Relaxed structures from a DFT study of the gas-phase reaction HfI4 + HOSiH2OSiH2OH → Hf(OSiH2OSiH2OH)I3 + HI; second reactant: a molecular model of a pair of neighbouring silanols, surface modeled: silica

They can include metastable forms and fragments. Learned potentials proposed many of the starting structures.

An intermediate (6 H, 1 Hf, 4 I, 3 O and 2 Si atoms, singlet), relaxed in ωB97X-D3(BJ):
16
pbc="F F F"
Hf -2.165 -0.025 1.085
I -4.342 -1.611 1.045
I -3.5 2.159 1.948
I -0.182 0.549 2.98
I -0.672 -2.449 0.536
O -1.621 0.626 -0.635
H 1.529 -0.206 1.654
Si -0.506 0.692 -1.809
H -0.515 -0.546 -2.617
H -0.694 1.906 -2.625
O 0.994 0.829 -1.109
Si 2.322 0.127 -0.565
H 3.32 1.115 -0.132
H 2.828 -0.949 -1.433
O 1.964 -0.739 0.908
H 1.238 -1.479 0.769
